Relaxed structures from a DFT study of the Σ99 (7 7 10)[1-10] symmetric tilt grain boundary in bcc Ta

They can include metastable forms and reference structures, such as a clean host or a free molecule. Learned potentials proposed many of the starting structures, and made any amorphous part.

One form of the boundary (Ta116), relaxed in r2SCAN:
116
Lattice="4.6737 0 0 0 16.4413 0 0 0 27.3913" pbc="T T T"
Ta 0 10.736 0.118
Ta 2.337 3.938 0.163
Ta 2.337 6.696 0.747
Ta 0 13.505 0.705
Ta 0 16.341 0.972
Ta 2.337 9.539 1.135
Ta 0 2.744 1.203
Ta 0 5.561 1.918
Ta 2.337 12.374 1.895
Ta 2.337 15.142 2.272
Ta 2.337 1.546 2.444
Ta 0 8.346 2.38
Ta 2.337 4.474 3.11
Ta 0 11.301 3.104
Ta 0 14.063 3.544
Ta 2.337 7.189 3.601
Ta 0 0.357 3.744
Ta 2.337 9.934 3.731
Ta 0 3.14 3.793
Ta 0 6.148 4.815
Ta 2.337 12.988 4.789
Ta 2.337 15.753 5.035
Ta 2.337 2.155 5.143
Ta 0 9.001 5.105
Ta 0 3.801 6.237
Ta 2.337 10.659 6.193
Ta 2.337 7.942 6.402
Ta 0 14.776 6.375
Ta 0 1.038 6.468
Ta 2.337 5.286 6.738
Ta 0 12.123 6.757
Ta 2.337 2.624 7.791
Ta 0 9.414 7.792
Ta 2.337 16.237 7.842
Ta 0 6.587 7.878
Ta 2.337 13.432 7.903
Ta 0 3.872 8.848
Ta 2.337 10.66 8.846
Ta 0 1.022 9.229
Ta 2.337 7.795 9.223
Ta 0 14.619 9.259
Ta 2.337 5.042 9.821
Ta 0 11.844 9.84
Ta 2.337 2.205 10.463
Ta 0 9.006 10.484
Ta 2.337 15.789 10.602
Ta 0 6.194 10.919
Ta 2.337 12.994 10.96
Ta 0 3.394 11.591
Ta 2.337 10.204 11.615
Ta 0 0.544 11.922
Ta 2.337 7.368 12.051
Ta 0 14.151 12.122
Ta 2.337 4.567 12.698
Ta 0 11.369 12.716
Ta 2.337 1.75 13.183
Ta 0 8.557 13.241
Ta 2.337 15.329 13.362
Ta 0 5.705 13.814
Ta 2.337 12.503 13.858
Ta 0 2.936 14.4
Ta 2.337 9.745 14.442
Ta 0 0.101 14.667
Ta 2.337 6.902 14.83
Ta 0 13.697 14.898
Ta 2.337 4.067 15.59
Ta 0 10.88 15.613
Ta 2.337 1.299 15.967
Ta 0 8.095 16.075
Ta 2.337 14.895 16.139
Ta 0 5.14 16.8
Ta 2.337 11.967 16.805
Ta 0 2.378 17.239
Ta 2.337 9.252 17.297
Ta 2.337 6.507 17.426
Ta 0 16.084 17.439
Ta 0 13.301 17.488
Ta 2.337 3.454 18.485
Ta 0 10.294 18.511
Ta 2.337 0.688 18.731
Ta 0 7.44 18.801
Ta 2.337 14.287 18.838
Ta 2.337 5.782 19.889
Ta 0 12.64 19.933
Ta 0 1.666 20.07
Ta 2.337 8.5 20.098
Ta 0 15.404 20.163
Ta 2.337 11.155 20.433
Ta 0 4.319 20.453
Ta 2.337 0.204 21.538
Ta 0 7.027 21.487
Ta 2.337 13.817 21.487
Ta 2.337 3.009 21.598
Ta 0 9.854 21.574
Ta 2.337 5.781 22.541
Ta 0 12.569 22.544
Ta 2.337 8.646 22.919
Ta 0 15.419 22.925
Ta 0 1.822 22.955
Ta 0 4.597 23.535
Ta 2.337 11.399 23.517
Ta 0 7.435 24.18
Ta 2.337 14.236 24.158
Ta 2.337 0.652 24.298
Ta 0 10.247 24.615
Ta 2.337 3.447 24.656
Ta 2.337 6.238 25.31
Ta 0 13.047 25.287
Ta 0 15.897 25.618
Ta 2.337 9.073 25.746
Ta 0 2.29 25.818
Ta 0 5.072 26.412
Ta 2.337 11.874 26.394
Ta 0 7.885 26.937
Ta 2.337 14.692 26.879
Ta 2.337 1.112 27.057

One form of the boundary (Ta118), relaxed in r2SCAN:
118
Lattice="4.6737 0 0 0 16.4413 0 0 0 27.8332" pbc="T T T"
Ta 0 6.666 0.285
Ta 2.337 13.539 0.322
Ta 0 9.508 0.617
Ta 2.337 16.353 0.669
Ta 2.337 2.706 1.051
Ta 0 12.331 1.271
Ta 2.337 5.515 1.491
Ta 2.337 8.308 1.874
Ta 0 15.154 1.926
Ta 2.337 11.123 2.221
Ta 0 1.555 2.258
Ta 0 4.373 2.668
Ta 0 7.144 3.124
Ta 2.337 14.008 3.109
Ta 0 9.948 3.447
Ta 2.337 0.366 3.502
Ta 2.337 3.222 3.825
Ta 0 12.919 4.304
Ta 2.337 6.035 4.352
Ta 2.337 8.744 4.693
Ta 2.337 11.497 4.797
Ta 0 15.696 4.759
Ta 0 2.066 4.995
Ta 0 4.937 5.517
Ta 0 7.676 5.994
Ta 2.337 14.579 5.96
Ta 0 10.519 6.151
Ta 2.337 0.953 6.252
Ta 2.337 3.814 6.556
Ta 2.337 12.163 7.261
Ta 2.337 6.607 7.394
Ta 2.337 9.383 7.436
Ta 0 16.324 7.606
Ta 0 2.658 7.652
Ta 0 13.616 7.846
Ta 0 5.395 8.613
Ta 0 10.878 8.808
Ta 0 8.103 8.853
Ta 2.337 1.162 9.024
Ta 2.337 14.828 9.066
Ta 2.337 3.942 9.198
Ta 2.337 12.034 9.904
Ta 2.337 9.174 10.208
Ta 0 2.299 10.308
Ta 2.337 6.358 10.5
Ta 0 15.897 10.465
Ta 0 13.158 10.943
Ta 0 10.287 11.464
Ta 2.337 3.276 11.663
Ta 0 7.476 11.7
Ta 2.337 0.523 11.767
Ta 2.337 14.255 12.107
Ta 0 4.698 12.155
Ta 2.337 11.443 12.635
Ta 0 1.727 13.013
Ta 2.337 8.587 12.958
Ta 0 15.365 13.335
Ta 2.337 5.787 13.35
Ta 0 12.594 13.792
Ta 2.337 2.902 14.238
Ta 0 9.775 14.201
Ta 0 6.933 14.534
Ta 2.337 0.088 14.585
Ta 2.337 13.736 14.968
Ta 0 4.11 15.188
Ta 2.337 10.926 15.408
Ta 0 1.288 15.843
Ta 2.337 8.133 15.791
Ta 2.337 5.319 16.138
Ta 0 14.887 16.175
Ta 0 12.068 16.585
Ta 2.337 2.434 17.026
Ta 0 9.297 17.041
Ta 0 6.494 17.363
Ta 2.337 16.075 17.418
Ta 2.337 13.219 17.741
Ta 0 3.522 18.221
Ta 2.337 10.407 18.269
Ta 2.337 7.697 18.609
Ta 0 0.745 18.676
Ta 2.337 4.945 18.713
Ta 0 14.375 18.912
Ta 0 11.504 19.433
Ta 2.337 1.862 19.876
Ta 0 8.765 19.911
Ta 0 5.922 20.068
Ta 2.337 15.488 20.168
Ta 2.337 12.628 20.472
Ta 2.337 4.278 21.178
Ta 2.337 9.834 21.31
Ta 2.337 7.059 21.352
Ta 0 0.117 21.523
Ta 0 13.784 21.568
Ta 0 2.825 21.763
Ta 0 11.046 22.53
Ta 0 5.563 22.724
Ta 0 8.338 22.77
Ta 2.337 15.279 22.94
Ta 2.337 1.614 22.983
Ta 2.337 12.499 23.115
Ta 2.337 4.407 23.82
Ta 2.337 7.268 24.125
Ta 0 14.143 24.225
Ta 0 0.544 24.382
Ta 2.337 10.083 24.416
Ta 0 3.284 24.859
Ta 0 6.154 25.381
Ta 0 8.966 25.617
Ta 2.337 13.165 25.579
Ta 2.337 15.918 25.684
Ta 2.337 2.186 26.024
Ta 0 11.743 26.072
Ta 2.337 4.999 26.551
Ta 2.337 7.854 26.875
Ta 0 14.714 26.929
Ta 0 1.076 27.252
Ta 2.337 10.654 27.267
Ta 0 3.847 27.708

One form of the boundary (Ta114), relaxed in r2SCAN:
114
Lattice="4.6737 0 0 0 16.4413 0 0 0 26.9545" pbc="T T T"
Ta 2.337 3.799 0.26
Ta 0 13.387 0.572
Ta 2.337 6.587 0.83
Ta 0 16.226 0.933
Ta 2.337 9.452 1.094
Ta 0 2.65 1.39
Ta 2.337 12.254 1.768
Ta 0 5.402 2.002
Ta 2.337 15.025 2.198
Ta 2.337 1.452 2.435
Ta 0 8.25 2.355
Ta 0 11.143 2.95
Ta 2.337 4.303 3.181
Ta 0 13.905 3.418
Ta 2.337 7.03 3.627
Ta 0 0.29 3.683
Ta 2.337 9.828 3.728
Ta 0 3.227 4.328
Ta 2.337 12.815 4.661
Ta 0 5.96 4.882
Ta 2.337 15.584 4.933
Ta 2.337 1.915 5.039
Ta 0 8.773 5.069
Ta 2.337 4.862 6.129
Ta 2.337 10.46 6.214
Ta 0 14.63 6.206
Ta 0 0.953 6.386
Ta 2.337 7.624 6.364
Ta 0 12.01 6.589
Ta 2.337 2.477 7.534
Ta 0 6.617 7.732
Ta 0 9.399 7.715
Ta 2.337 13.389 7.741
Ta 2.337 16.145 7.687
Ta 0 3.916 8.087
Ta 2.337 10.764 8.796
Ta 0 1.111 9.059
Ta 2.337 7.954 9.141
Ta 0 14.686 9.099
Ta 2.337 5.154 9.234
Ta 0 11.946 9.734
Ta 2.337 2.359 10.15
Ta 0 9.12 10.397
Ta 2.337 15.904 10.424
Ta 0 6.279 10.592
Ta 2.337 13.109 10.833
Ta 0 3.533 11.162
Ta 2.337 10.312 11.527
Ta 0 0.674 11.71
Ta 2.337 7.456 11.854
Ta 0 14.259 11.99
Ta 2.337 4.668 12.295
Ta 0 11.498 12.622
Ta 2.337 1.879 12.897
Ta 0 8.656 13.091
Ta 2.337 15.452 13.167
Ta 0 5.799 13.464
Ta 2.337 12.642 13.737
Ta 0 3.054 14.049
Ta 2.337 9.854 14.307
Ta 0 0.215 14.41
Ta 2.337 6.989 14.571
Ta 0 13.791 14.868
Ta 2.337 4.187 15.245
Ta 0 11.039 15.479
Ta 2.337 1.416 15.675
Ta 0 8.191 15.832
Ta 2.337 14.989 15.913
Ta 0 5.298 16.427
Ta 2.337 12.138 16.659
Ta 0 2.536 16.895
Ta 2.337 9.411 17.105
Ta 2.337 6.613 17.205
Ta 0 16.151 17.16
Ta 0 13.214 17.805
Ta 2.337 3.626 18.138
Ta 2.337 0.857 18.411
Ta 0 10.482 18.359
Ta 0 7.668 18.547
Ta 2.337 14.526 18.516
Ta 2.337 11.579 19.607
Ta 0 1.811 19.683
Ta 2.337 5.982 19.691
Ta 2.337 8.818 19.842
Ta 0 15.488 19.864
Ta 0 4.432 20.066
Ta 2.337 13.965 21.011
Ta 2.337 0.296 21.164
Ta 2.337 3.052 21.218
Ta 0 7.042 21.192
Ta 0 9.825 21.21
Ta 0 12.525 21.564
Ta 2.337 5.678 22.273
Ta 0 15.331 22.536
Ta 0 1.756 22.577
Ta 2.337 8.487 22.618
Ta 2.337 11.287 22.711
Ta 0 4.495 23.212
Ta 2.337 14.082 23.628
Ta 2.337 0.537 23.902
Ta 0 7.322 23.874
Ta 0 10.162 24.07
Ta 2.337 3.333 24.31
Ta 0 12.908 24.639
Ta 2.337 6.129 25.004
Ta 0 15.767 25.187
Ta 2.337 8.986 25.331
Ta 0 2.182 25.467
Ta 2.337 11.773 25.772
Ta 0 4.944 26.1
Ta 2.337 14.563 26.374
Ta 2.337 0.989 26.644
Ta 0 7.785 26.568
Ta 0 10.642 26.941

One form of the boundary (Ta226), relaxed in r2SCAN:
226
Lattice="9.3474 0 0 4.6737 16.4413 0 0 0 26.7307" pbc="T T T"
Ta 4.687 14.175 0.104
Ta 9.334 14.175 0.104
Ta 2.337 7.344 0.325
Ta 7.011 7.35 0.336
Ta 4.677 0.579 0.504
Ta 9.344 0.579 0.504
Ta 7.011 10.222 0.628
Ta 11.684 10.227 0.602
Ta 4.707 3.41 1.058
Ta 9.314 3.41 1.058
Ta 7.011 13.023 1.255
Ta 11.684 13.038 1.261
Ta 4.675 6.167 1.573
Ta 9.346 6.167 1.573
Ta 7.011 15.797 1.681
Ta 11.684 15.846 1.718
Ta 4.682 9.026 1.765
Ta 9.339 9.026 1.765
Ta 2.337 2.228 2.024
Ta 7.011 2.258 2.226
Ta 4.68 11.887 2.365
Ta 9.341 11.887 2.365
Ta 7.011 5.019 2.846
Ta 2.337 5.076 2.925
Ta 7.011 7.842 3.02
Ta 2.337 7.899 3.011
Ta 4.676 14.623 2.972
Ta 9.345 14.623 2.972
Ta 4.696 1.047 3.216
Ta 9.325 1.047 3.216
Ta 7.011 10.704 3.349
Ta 11.684 10.739 3.322
Ta 4.761 3.869 4.168
Ta 9.261 3.869 4.168
Ta 7.011 13.416 4.334
Ta 11.684 13.423 4.328
Ta 4.659 6.63 4.378
Ta 9.362 6.63 4.378
Ta 4.669 9.448 4.422
Ta 9.352 9.448 4.422
Ta 7.011 16.179 4.394
Ta 11.684 16.25 4.419
Ta 2.337 2.525 4.59
Ta 7.011 2.525 5.321
Ta 4.661 12.113 5.483
Ta 9.36 12.113 5.483
Ta 7.011 5.169 5.826
Ta 2.337 7.729 5.765
Ta 7.011 7.853 5.767
Ta 4.655 14.757 5.835
Ta 9.366 14.757 5.835
Ta 4.675 1.062 5.878
Ta 9.347 1.062 5.878
Ta 11.684 10.584 5.912
Ta 2.337 4.941 5.959
Ta 7.011 10.617 5.957
Ta 2.337 2.098 7.131
Ta 4.655 8.931 7.063
Ta 9.366 8.931 7.063
Ta 7.011 15.71 7.139
Ta 11.684 15.866 7.137
Ta 4.665 6.086 7.201
Ta 9.356 6.086 7.201
Ta 7.011 12.947 7.427
Ta 11.684 12.97 7.406
Ta 4.83 3.325 7.563
Ta 9.192 3.325 7.563
Ta 7.011 9.962 8.418
Ta 11.684 9.963 8.38
Ta 4.629 0.366 8.461
Ta 9.392 0.366 8.461
Ta 2.337 7.149 8.469
Ta 7.011 7.169 8.47
Ta 4.655 14.022 8.642
Ta 9.366 14.022 8.642
Ta 2.337 4.385 8.843
Ta 7.011 4.447 8.793
Ta 4.664 11.288 9.148
Ta 9.357 11.288 9.148
Ta 7.011 1.628 9.31
Ta 2.337 1.533 9.694
Ta 4.673 8.362 9.742
Ta 9.348 8.362 9.742
Ta 11.684 15.175 9.844
Ta 7.011 15.107 9.909
Ta 4.686 5.499 10.013
Ta 9.335 5.499 10.013
Ta 7.011 12.369 10.333
Ta 11.684 12.389 10.326
Ta 4.721 2.738 10.557
Ta 9.3 2.738 10.557
Ta 7.011 9.561 11.003
Ta 11.684 9.565 10.991
Ta 4.656 16.332 11.149
Ta 9.365 16.332 11.149
Ta 2.337 6.676 11.211
Ta 7.011 6.689 11.236
Ta 4.679 13.502 11.516
Ta 9.342 13.502 11.516
Ta 2.337 3.885 11.725
Ta 7.011 3.882 11.71
Ta 4.666 10.763 12.1
Ta 9.355 10.763 12.1
Ta 7.011 1.107 12.27
Ta 2.337 1.064 12.367
Ta 4.669 7.886 12.457
Ta 9.352 7.886 12.457
Ta 7.011 14.658 12.716
Ta 11.684 14.687 12.65
Ta 4.685 5.035 12.857
Ta 9.337 5.035 12.857
Ta 7.011 11.905 13.284
Ta 11.684 11.895 13.281
Ta 4.687 2.266 13.469
Ta 9.334 2.266 13.469
Ta 7.011 9.092 13.701
Ta 11.684 9.097 13.69
Ta 4.677 15.862 13.869
Ta 9.344 15.862 13.869
Ta 2.337 6.214 13.967
Ta 7.011 6.22 13.993
Ta 4.707 13.031 14.424
Ta 9.314 13.031 14.424
Ta 2.337 3.404 14.626
Ta 7.011 3.418 14.62
Ta 4.675 10.274 14.938
Ta 9.346 10.274 14.938
Ta 7.011 0.644 15.046
Ta 2.337 0.595 15.083
Ta 4.682 7.415 15.13
Ta 9.339 7.415 15.13
Ta 11.684 14.213 15.389
Ta 7.011 14.183 15.591
Ta 4.68 4.554 15.73
Ta 9.341 4.554 15.73
Ta 7.011 11.422 16.211
Ta 4.676 1.818 16.337
Ta 9.345 1.818 16.337
Ta 11.684 11.365 16.29
Ta 11.684 8.543 16.376
Ta 7.011 8.599 16.385
Ta 4.696 15.394 16.581
Ta 9.325 15.394 16.581
Ta 2.337 5.703 16.688
Ta 7.011 5.738 16.715
Ta 4.761 12.572 17.533
Ta 9.261 12.572 17.533
Ta 2.337 3.018 17.694
Ta 7.011 3.025 17.699
Ta 4.659 9.811 17.743
Ta 9.362 9.811 17.743
Ta 2.337 0.191 17.785
Ta 7.011 0.262 17.759
Ta 4.669 6.993 17.788
Ta 9.352 6.993 17.788
Ta 11.684 13.917 17.956
Ta 7.011 13.917 18.687
Ta 4.661 4.329 18.849
Ta 9.36 4.329 18.849
Ta 7.011 8.589 19.133
Ta 11.684 8.713 19.13
Ta 4.655 1.684 19.2
Ta 9.366 1.684 19.2
Ta 7.011 11.272 19.191
Ta 4.675 15.38 19.243
Ta 9.347 15.38 19.243
Ta 7.011 5.824 19.322
Ta 2.337 5.858 19.277
Ta 11.684 11.5 19.324
Ta 4.655 7.51 20.428
Ta 9.366 7.51 20.428
Ta 2.337 0.575 20.503
Ta 7.011 0.731 20.505
Ta 11.684 14.344 20.497
Ta 4.665 10.356 20.566
Ta 9.356 10.356 20.566
Ta 2.337 3.471 20.771
Ta 7.011 3.494 20.792
Ta 4.83 13.117 20.928
Ta 9.192 13.117 20.928
Ta 2.337 6.478 21.745
Ta 7.011 6.48 21.783
Ta 7.011 9.273 21.835
Ta 11.684 9.293 21.834
Ta 4.629 16.075 21.826
Ta 9.392 16.075 21.826
Ta 4.655 2.419 22.007
Ta 9.366 2.419 22.007
Ta 7.011 11.994 22.158
Ta 11.684 12.057 22.208
Ta 4.664 5.153 22.513
Ta 9.357 5.153 22.513
Ta 7.011 14.813 22.675
Ta 4.673 8.079 23.108
Ta 9.348 8.079 23.108
Ta 11.684 14.909 23.059
Ta 2.337 1.266 23.209
Ta 7.011 1.334 23.274
Ta 4.686 10.942 23.379
Ta 9.335 10.942 23.379
Ta 2.337 4.052 23.692
Ta 7.011 4.073 23.698
Ta 4.721 13.703 23.922
Ta 9.3 13.703 23.922
Ta 2.337 6.876 24.356
Ta 7.011 6.88 24.369
Ta 4.656 0.109 24.514
Ta 9.365 0.109 24.514
Ta 7.011 9.753 24.601
Ta 11.684 9.765 24.577
Ta 4.679 2.939 24.881
Ta 9.342 2.939 24.881
Ta 7.011 12.559 25.076
Ta 11.684 12.557 25.09
Ta 4.666 5.678 25.465
Ta 9.355 5.678 25.465
Ta 7.011 15.334 25.635
Ta 11.684 15.377 25.732
Ta 4.669 8.555 25.822
Ta 9.352 8.555 25.822
Ta 2.337 1.754 26.016
Ta 7.011 1.784 26.082
Ta 4.685 11.407 26.222
Ta 9.337 11.407 26.222
Ta 2.337 4.546 26.646
Ta 7.011 4.536 26.65

The cleaved cell (Ta114, net moment 5.6 μB), relaxed in r2SCAN:
114
Lattice="4.6737 0 0 0 16.4413 0 0 0 39.9545" pbc="T T F"
Ta 2.337 11.135 6.981
Ta 0 1.508 7.217
Ta 2.337 8.353 7.352
Ta 0 15.189 7.557
Ta 2.337 5.547 7.811
Ta 0 12.365 7.904
Ta 2.337 2.74 8.153
Ta 0 9.662 8.326
Ta 2.337 0.036 8.551
Ta 0 6.837 8.792
Ta 2.337 13.569 8.896
Ta 0 3.948 9.139
Ta 2.337 10.727 9.582
Ta 0 1.105 9.815
Ta 2.337 7.919 9.974
Ta 0 14.748 10.178
Ta 2.337 5.127 10.43
Ta 0 11.941 10.678
Ta 2.337 2.318 10.934
Ta 0 9.097 11.183
Ta 2.337 15.913 11.357
Ta 0 6.255 11.6
Ta 2.337 13.087 11.791
Ta 0 3.46 12.071
Ta 2.337 10.274 12.353
Ta 0 0.64 12.565
Ta 2.337 7.444 12.751
Ta 0 14.247 12.956
Ta 2.337 4.617 13.236
Ta 0 11.445 13.486
Ta 2.337 1.827 13.757
Ta 0 8.625 13.979
Ta 2.337 15.427 14.125
Ta 0 5.772 14.416
Ta 2.337 12.584 14.647
Ta 0 2.99 14.937
Ta 2.337 9.789 15.185
Ta 0 0.159 15.334
Ta 2.337 6.942 15.506
Ta 0 13.733 15.796
Ta 2.337 4.123 16.159
Ta 0 10.973 16.367
Ta 2.337 1.357 16.573
Ta 0 8.142 16.739
Ta 2.337 14.93 16.837
Ta 0 5.246 17.325
Ta 2.337 12.078 17.552
Ta 0 2.477 17.796
Ta 2.337 9.355 18.004
Ta 2.337 6.546 18.129
Ta 0 16.096 18.073
Ta 0 13.154 18.703
Ta 2.337 3.567 19.047
Ta 2.337 0.8 19.319
Ta 0 10.421 19.254
Ta 2.337 14.46 19.438
Ta 0 7.611 19.458
Ta 2.337 11.53 20.512
Ta 0 1.757 20.593
Ta 2.337 5.936 20.611
Ta 2.337 8.775 20.747
Ta 0 15.438 20.769
Ta 0 4.378 20.973
Ta 2.337 13.915 21.932
Ta 2.337 0.25 22.078
Ta 2.337 3.003 22.13
Ta 0 6.995 22.102
Ta 0 9.785 22.109
Ta 0 12.484 22.491
Ta 2.337 5.623 23.19
Ta 0 15.286 23.44
Ta 0 1.708 23.494
Ta 2.337 8.433 23.522
Ta 2.337 11.228 23.616
Ta 0 4.444 24.129
Ta 2.337 14.037 24.533
Ta 2.337 0.503 24.821
Ta 0 7.265 24.769
Ta 0 10.107 24.989
Ta 2.337 3.291 25.244
Ta 0 12.866 25.54
Ta 2.337 6.095 25.91
Ta 0 15.748 26.078
Ta 2.337 8.95 26.254
Ta 0 2.149 26.403
Ta 2.337 11.723 26.676
Ta 0 4.906 27.039
Ta 2.337 14.535 27.267
Ta 0 7.743 27.462
Ta 2.337 0.954 27.576
Ta 0 10.577 27.854
Ta 2.337 3.749 28.155
Ta 0 13.354 28.385
Ta 2.337 6.564 28.655
Ta 0 16.201 28.796
Ta 2.337 9.422 29.034
Ta 0 2.608 29.26
Ta 2.337 12.231 29.533
Ta 0 5.404 29.816
Ta 2.337 15.019 30.007
Ta 0 8.211 30.181
Ta 2.337 1.392 30.363
Ta 0 11.064 30.825
Ta 2.337 4.228 31.081
Ta 0 13.933 31.19
Ta 2.337 7.137 31.445
Ta 0 0.328 31.628
Ta 2.337 9.852 31.808
Ta 0 3.021 32.061
Ta 2.337 12.643 32.173
Ta 0 5.846 32.43
Ta 2.337 15.459 32.613
Ta 0 8.621 32.764
Ta 2.337 1.799 32.973

The cleaved cell (Ta114, net moment 3.2 μB), relaxed in r2SCAN:
114
Lattice="4.6737 0 0 0 16.4413 0 0 0 39.9545" pbc="T T F"
Ta 0 9.967 6.427
Ta 0 7.284 6.921
Ta 2.337 11.206 7.417
Ta 0 1.453 7.796
Ta 2.337 8.435 7.808
Ta 0 15.112 8.102
Ta 2.337 5.613 8.334
Ta 0 12.259 8.426
Ta 2.337 2.703 8.71
Ta 0 9.504 9.03
Ta 2.337 0.005 9.11
Ta 0 6.736 9.447
Ta 2.337 13.599 9.433
Ta 0 3.851 9.727
Ta 2.337 10.733 10.15
Ta 0 1.044 10.394
Ta 2.337 7.871 10.619
Ta 0 14.691 10.732
Ta 2.337 5.034 11
Ta 0 11.903 11.249
Ta 2.337 2.259 11.511
Ta 0 9.087 11.813
Ta 2.337 15.86 11.915
Ta 0 6.229 12.199
Ta 2.337 13.039 12.373
Ta 0 3.427 12.661
Ta 2.337 10.231 12.961
Ta 0 0.608 13.143
Ta 2.337 7.4 13.377
Ta 0 14.209 13.527
Ta 2.337 4.58 13.841
Ta 0 11.403 14.082
Ta 2.337 1.801 14.338
Ta 0 8.578 14.589
Ta 2.337 15.394 14.689
Ta 0 5.721 15.03
Ta 2.337 12.554 15.237
Ta 0 2.948 15.538
Ta 2.337 9.768 15.789
Ta 0 0.122 15.905
Ta 2.337 6.912 16.1
Ta 0 13.693 16.377
Ta 2.337 4.091 16.749
Ta 0 10.937 16.961
Ta 2.337 1.325 17.153
Ta 0 8.103 17.343
Ta 2.337 14.899 17.397
Ta 0 5.2 17.956
Ta 2.337 12.038 18.139
Ta 0 2.436 18.394
Ta 2.337 9.316 18.605
Ta 0 16.067 18.644
Ta 2.337 6.517 18.727
Ta 0 13.113 19.304
Ta 2.337 3.535 19.648
Ta 2.337 0.771 19.902
Ta 0 10.382 19.855
Ta 2.337 14.438 19.988
Ta 0 7.576 20.06
Ta 2.337 11.494 21.1
Ta 0 1.72 21.191
Ta 2.337 5.898 21.207
Ta 0 15.396 21.332
Ta 2.337 8.736 21.354
Ta 0 4.346 21.592
Ta 2.337 13.885 22.477
Ta 2.337 0.213 22.659
Ta 2.337 2.976 22.729
Ta 0 6.961 22.715
Ta 0 9.75 22.716
Ta 0 12.463 23.064
Ta 2.337 5.607 23.787
Ta 0 15.285 24.003
Ta 0 1.718 24.082
Ta 2.337 8.407 24.141
Ta 2.337 11.214 24.196
Ta 0 4.455 24.75
Ta 2.337 14.041 25.079
Ta 2.337 0.508 25.392
Ta 0 7.272 25.406
Ta 0 10.105 25.569
Ta 2.337 3.297 25.847
Ta 0 12.863 26.092
Ta 2.337 6.084 26.55
Ta 0 15.741 26.642
Ta 2.337 8.927 26.877
Ta 0 2.142 26.974
Ta 2.337 11.716 27.23
Ta 0 4.903 27.659
Ta 2.337 14.544 27.813
Ta 0 7.724 28.114
Ta 2.337 0.978 28.164
Ta 0 10.565 28.408
Ta 2.337 3.783 28.734
Ta 0 13.354 28.919
Ta 2.337 6.578 29.299
Ta 0 16.193 29.353
Ta 2.337 9.395 29.643
Ta 0 2.613 29.826
Ta 2.337 12.204 30.086
Ta 0 5.462 30.599
Ta 2.337 15.004 30.568
Ta 2.337 1.363 30.929
Ta 0 8.331 30.898
Ta 0 11.143 31.323
Ta 2.337 4.102 31.57
Ta 0 13.927 31.743
Ta 2.337 6.977 31.899
Ta 0 0.307 32.181
Ta 2.337 9.8 32.257
Ta 0 3.058 32.583
Ta 2.337 12.633 32.724
Ta 2.337 15.451 33.188
Ta 2.337 1.759 33.527
